Relaxed structures from a DFT study of Al(N(CH3)3) adsorbed on Al/Ir-terminated IrAl(110)

They can include metastable forms and reference structures, such as a clean host or a free molecule. Learned potentials proposed many of the starting structures, and made any amorphous part.

A slab (Al33C3H9Ir32N), relaxed in rev-vdW-DF2 with the first 32 atoms held:
78
Lattice="10.4141 0 0 -3.4714 9.8185 0 0 0 25" pbc="T T F"
Ir 0.868 1.227 6
Al 3.471 1.227 6
Ir 6.075 1.227 6
Al 8.678 1.227 6
Al 0 3.682 6
Ir 2.603 3.682 6
Al 5.207 3.682 6
Ir 7.81 3.682 6
Ir -0.868 6.136 6
Al 1.736 6.136 6
Ir 4.339 6.136 6
Al 6.943 6.136 6
Al -1.736 8.591 6
Ir 0.868 8.591 6
Al 3.471 8.591 6
Ir 6.075 8.591 6
Al 0 0 8.126
Ir 2.603 0 8.126
Al 5.207 0 8.126
Ir 7.81 0 8.126
Ir -0.868 2.455 8.126
Al 1.736 2.455 8.126
Ir 4.339 2.455 8.126
Al 6.943 2.455 8.126
Al -1.736 4.909 8.126
Ir 0.868 4.909 8.126
Al 3.471 4.909 8.126
Ir 6.075 4.909 8.126
Ir -2.603 7.364 8.126
Al 0 7.364 8.126
Ir 2.603 7.364 8.126
Al 5.207 7.364 8.126
Ir 0.869 1.225 10.199
Ir 6.05 1.237 10.212
Ir 2.622 3.662 10.216
Ir 7.793 3.702 10.213
Ir -0.869 6.138 10.199
Ir 4.364 6.125 10.217
Ir 0.866 8.591 10.199
Ir 6.077 8.591 10.199
Al 3.453 1.202 10.267
Al 8.682 1.225 10.28
Al 0.001 3.682 10.268
Al 5.206 3.683 10.3
Al 1.735 6.137 10.281
Al 6.96 6.161 10.269
Al -1.736 8.591 10.275
Al 3.472 8.59 10.268
Ir -0.842 2.464 12.284
Ir 0.843 4.899 12.284
Ir -2.593 7.379 12.292
Ir 2.605 7.39 12.284
Ir -0.879 9.804 12.291
Ir 4.339 9.79 12.284
Ir 4.331 2.435 12.361
Al 7.016 2.402 12.392
Ir 6.089 4.922 12.364
Al 3.4 4.959 12.427
Al 10.404 0.007 12.528
Al 1.736 2.45 12.531
Al -1.735 4.912 12.534
Al 0.011 7.356 12.524
Al 5.212 7.365 12.532
Al 1.733 9.817 12.533
Al 5.221 3.668 14.179
H 6.542 1.543 15.744
H 7.602 2.977 15.792
H 4.16 1.773 16.214
N 5.544 3.375 16.157
C 6.738 2.49 16.266
H 6.663 5.165 16.329
H 3.479 3.363 16.649
H 4.928 5.328 16.712
C 4.356 2.709 16.753
C 5.808 4.68 16.818
H 6.956 2.293 17.328
H 4.539 2.502 17.82
H 6.024 4.521 17.888

A slab (Al33C3H9Ir32N), relaxed in rev-vdW-DF2 with the first 32 atoms held:
78
Lattice="10.4141 0 0 -3.4714 9.8185 0 0 0 25" pbc="T T F"
Ir 0.868 1.227 6
Al 3.471 1.227 6
Ir 6.075 1.227 6
Al 8.678 1.227 6
Al 0 3.682 6
Ir 2.603 3.682 6
Al 5.207 3.682 6
Ir 7.81 3.682 6
Ir -0.868 6.136 6
Al 1.736 6.136 6
Ir 4.339 6.136 6
Al 6.943 6.136 6
Al -1.736 8.591 6
Ir 0.868 8.591 6
Al 3.471 8.591 6
Ir 6.075 8.591 6
Al 0 0 8.126
Ir 2.603 0 8.126
Al 5.207 0 8.126
Ir 7.81 0 8.126
Ir -0.868 2.455 8.126
Al 1.736 2.455 8.126
Ir 4.339 2.455 8.126
Al 6.943 2.455 8.126
Al -1.736 4.909 8.126
Ir 0.868 4.909 8.126
Al 3.471 4.909 8.126
Ir 6.075 4.909 8.126
Ir -2.603 7.364 8.126
Al 0 7.364 8.126
Ir 2.603 7.364 8.126
Al 5.207 7.364 8.126
Ir 0.866 1.227 10.199
Ir 6.076 1.227 10.199
Ir 2.579 3.693 10.216
Ir 7.811 3.68 10.199
Ir -0.85 6.116 10.212
Ir 4.32 6.156 10.217
Ir 0.893 8.581 10.213
Ir 6.074 8.593 10.199
Al 3.471 1.228 10.269
Al 8.678 1.227 10.275
Al -0.018 3.656 10.267
Al 5.208 3.681 10.281
Al 1.737 6.136 10.299
Al 6.942 6.137 10.269
Al -1.739 8.593 10.28
Al 3.489 8.616 10.269
Ir 2.604 0.027 12.284
Ir 7.822 0.015 12.292
Ir 4.339 2.427 12.284
Ir 9.537 2.44 12.291
Ir 6.1 4.919 12.283
Ir 7.785 7.354 12.284
Ir 0.853 4.894 12.359
Al 3.543 4.857 12.424
Al -0.073 7.415 12.397
Ir 2.612 7.382 12.364
Al 5.21 0.001 12.534
Al 1.732 2.453 12.53
Al 6.933 2.462 12.524
Al 8.678 4.907 12.533
Al 5.208 7.368 12.532
Al -3.461 9.812 12.528
Al 1.725 6.14 14.176
H -0.666 6.729 15.788
H 0.405 8.153 15.893
H 0.244 4.493 16.154
N 1.379 6.283 16.165
C 0.189 7.165 16.324
H 2.774 7.86 16.391
H 1.966 4.282 16.561
C 1.089 4.927 16.704
H 3.432 6.228 16.693
C 2.56 6.88 16.839
H -0.054 7.269 17.394
H 0.85 4.997 17.778
H 2.359 6.993 17.917

A slab (Al33C3H9Ir32N), relaxed in rev-vdW-DF2 with the first 32 atoms held:
78
Lattice="10.4141 0 0 -3.4714 9.8185 0 0 0 25" pbc="T T F"
Ir 0.868 1.227 6
Al 3.471 1.227 6
Ir 6.075 1.227 6
Al 8.678 1.227 6
Al 0 3.682 6
Ir 2.603 3.682 6
Al 5.207 3.682 6
Ir 7.81 3.682 6
Ir -0.868 6.136 6
Al 1.736 6.136 6
Ir 4.339 6.136 6
Al 6.943 6.136 6
Al -1.736 8.591 6
Ir 0.868 8.591 6
Al 3.471 8.591 6
Ir 6.075 8.591 6
Al 0 0 8.126
Ir 2.603 0 8.126
Al 5.207 0 8.126
Ir 7.81 0 8.126
Ir -0.868 2.455 8.126
Al 1.736 2.455 8.126
Ir 4.339 2.455 8.126
Al 6.943 2.455 8.126
Al -1.736 4.909 8.126
Ir 0.868 4.909 8.126
Al 3.471 4.909 8.126
Ir 6.075 4.909 8.126
Ir -2.603 7.364 8.126
Al 0 7.364 8.126
Ir 2.603 7.364 8.126
Al 5.207 7.364 8.126
Ir 0.866 1.228 10.199
Ir 6.077 1.227 10.199
Ir 2.578 3.691 10.212
Ir 7.812 3.68 10.199
Ir -0.849 6.117 10.217
Ir 4.322 6.157 10.212
Ir 0.892 8.58 10.216
Ir 6.074 8.592 10.199
Al 3.472 1.226 10.268
Al 8.679 1.227 10.275
Al -0.018 3.657 10.269
Al 5.211 3.679 10.28
Al 1.734 6.137 10.3
Al 6.944 6.136 10.269
Al -1.737 8.592 10.282
Al 3.489 8.616 10.268
Ir 2.605 0.026 12.284
Ir 7.821 0.014 12.292
Ir 4.339 2.426 12.283
Ir 9.535 2.439 12.292
Ir 6.102 4.919 12.284
Ir 7.786 7.353 12.284
Ir 0.861 4.891 12.365
Al 3.546 4.857 12.39
Al -0.07 7.414 12.428
Ir 2.619 7.377 12.362
Al 5.212 0.001 12.531
Al 1.733 2.453 12.533
Al 6.932 2.461 12.528
Al 8.679 4.904 12.532
Al 5.208 7.366 12.533
Al -3.46 9.81 12.524
Al 1.757 6.124 14.181
H 4.165 5.35 15.713
H 3.024 3.979 15.771
C 3.297 4.933 16.245
N 2.152 5.882 16.154
H 3.379 7.608 16.197
H 0.684 4.367 16.346
H 0.117 6.014 16.74
C 2.525 7.193 16.748
H 1.68 7.889 16.659
C 0.958 5.313 16.832
H 3.554 4.765 17.304
H 2.787 7.06 17.811
H 1.179 5.14 17.898

A slab (Al33C3H9Ir32N), relaxed in rev-vdW-DF2 with the first 32 atoms held:
78
Lattice="10.4141 0 0 -3.4714 9.8185 0 0 0 25" pbc="T T F"
Ir 0.868 1.227 6
Al 3.471 1.227 6
Ir 6.075 1.227 6
Al 8.678 1.227 6
Al 0 3.682 6
Ir 2.603 3.682 6
Al 5.207 3.682 6
Ir 7.81 3.682 6
Ir -0.868 6.136 6
Al 1.736 6.136 6
Ir 4.339 6.136 6
Al 6.943 6.136 6
Al -1.736 8.591 6
Ir 0.868 8.591 6
Al 3.471 8.591 6
Ir 6.075 8.591 6
Al 0 0 8.126
Ir 2.603 0 8.126
Al 5.207 0 8.126
Ir 7.81 0 8.126
Ir -0.868 2.455 8.126
Al 1.736 2.455 8.126
Ir 4.339 2.455 8.126
Al 6.943 2.455 8.126
Al -1.736 4.909 8.126
Ir 0.868 4.909 8.126
Al 3.471 4.909 8.126
Ir 6.075 4.909 8.126
Ir -2.603 7.364 8.126
Al 0 7.364 8.126
Ir 2.603 7.364 8.126
Al 5.207 7.364 8.126
Ir 0.892 1.216 10.217
Ir 6.074 1.228 10.199
Ir 2.606 3.681 10.199
Ir 7.809 3.682 10.199
Ir -0.893 6.146 10.212
Ir 4.34 6.135 10.199
Ir 0.85 8.612 10.212
Ir 6.094 8.572 10.216
Al 8.677 1.228 10.281
Al 3.489 1.253 10.268
Al 0 3.681 10.268
Al 5.207 3.682 10.275
Al 1.739 6.134 10.28
Al 6.925 6.111 10.268
Al -1.737 8.592 10.3
Al 3.472 8.591 10.268
Ir -0.866 2.481 12.284
Ir 4.349 2.47 12.292
Ir 0.867 4.881 12.284
Ir 6.064 4.894 12.292
Ir 2.63 7.374 12.284
Ir 4.315 9.808 12.284
Ir 2.618 0.013 12.363
Al 10.343 0.05 12.427
Al 0.074 7.312 12.392
Ir 7.803 7.345 12.363
Al 5.208 0.003 12.534
Al 6.953 2.447 12.524
Al 1.74 2.456 12.531
Al 3.461 4.917 12.528
Al 8.676 4.908 12.534
Al 5.207 7.359 12.531
Al -1.72 8.579 14.179
H -0.303 6.521 15.757
H 0.702 7.996 15.767
N -1.364 8.322 16.157
H 3.161 0.336 16.285
H 7.727 6.67 16.258
C -0.136 7.484 16.262
H 1.427 0.441 16.692
H 6.995 8.242 16.679
C -2.518 7.622 16.779
C -1.139 9.645 16.794
H 0.105 7.313 17.324
H -2.312 7.438 17.847
H -0.902 9.511 17.863

A slab (Al33C3H9Ir32N), relaxed in rev-vdW-DF2 with the first 32 atoms held:
78
Lattice="10.4141 0 0 -3.4714 9.8185 0 0 0 25" pbc="T T F"
Ir 0.868 1.227 6
Al 3.471 1.227 6
Ir 6.075 1.227 6
Al 8.678 1.227 6
Al 0 3.682 6
Ir 2.603 3.682 6
Al 5.207 3.682 6
Ir 7.81 3.682 6
Ir -0.868 6.136 6
Al 1.736 6.136 6
Ir 4.339 6.136 6
Al 6.943 6.136 6
Al -1.736 8.591 6
Ir 0.868 8.591 6
Al 3.471 8.591 6
Ir 6.075 8.591 6
Al 0 0 8.126
Ir 2.603 0 8.126
Al 5.207 0 8.126
Ir 7.81 0 8.126
Ir -0.868 2.455 8.126
Al 1.736 2.455 8.126
Ir 4.339 2.455 8.126
Al 6.943 2.455 8.126
Al -1.736 4.909 8.126
Ir 0.868 4.909 8.126
Al 3.471 4.909 8.126
Ir 6.075 4.909 8.126
Ir -2.603 7.364 8.126
Al 0 7.364 8.126
Ir 2.603 7.364 8.126
Al 5.207 7.364 8.126
Ir 0.867 1.229 10.199
Ir 6.099 1.216 10.216
Ir 2.602 3.682 10.199
Ir 7.813 3.681 10.199
Ir -0.867 6.135 10.199
Ir 4.314 6.146 10.212
Ir 0.887 8.572 10.217
Ir 6.057 8.612 10.212
Al 3.47 1.228 10.281
Al 8.696 1.253 10.268
Al 0 3.682 10.275
Al 5.207 3.681 10.268
Al 1.718 6.111 10.268
Al 6.946 6.134 10.28
Al -1.735 8.591 10.268
Al 3.47 8.592 10.3
Ir -0.858 2.47 12.292
Ir 4.341 2.481 12.284
Ir 0.857 4.894 12.292
Ir 6.074 4.881 12.284
Ir -2.577 7.374 12.284
Ir -0.892 9.808 12.284
Ir 7.825 0.014 12.362
Al 5.136 0.05 12.427
Ir 2.596 7.346 12.363
Al 5.281 7.312 12.392
Al 0.001 0.003 12.533
Al 1.746 2.447 12.524
Al 6.947 2.456 12.531
Al 3.469 4.908 12.534
Al 8.668 4.917 12.528
Al 0 7.359 12.531
Al 3.488 8.58 14.179
H 4.973 6.572 15.764
H 5.929 8.079 15.762
N 3.854 8.339 16.156
H 8.321 0.388 16.273
H 2.586 6.647 16.269
C 5.109 7.543 16.262
H 6.584 0.438 16.683
H 1.804 8.195 16.684
C 2.725 7.605 16.785
C 4.038 9.673 16.787
H 5.358 7.385 17.325
H 2.94 7.433 17.853
H 4.281 9.551 17.855
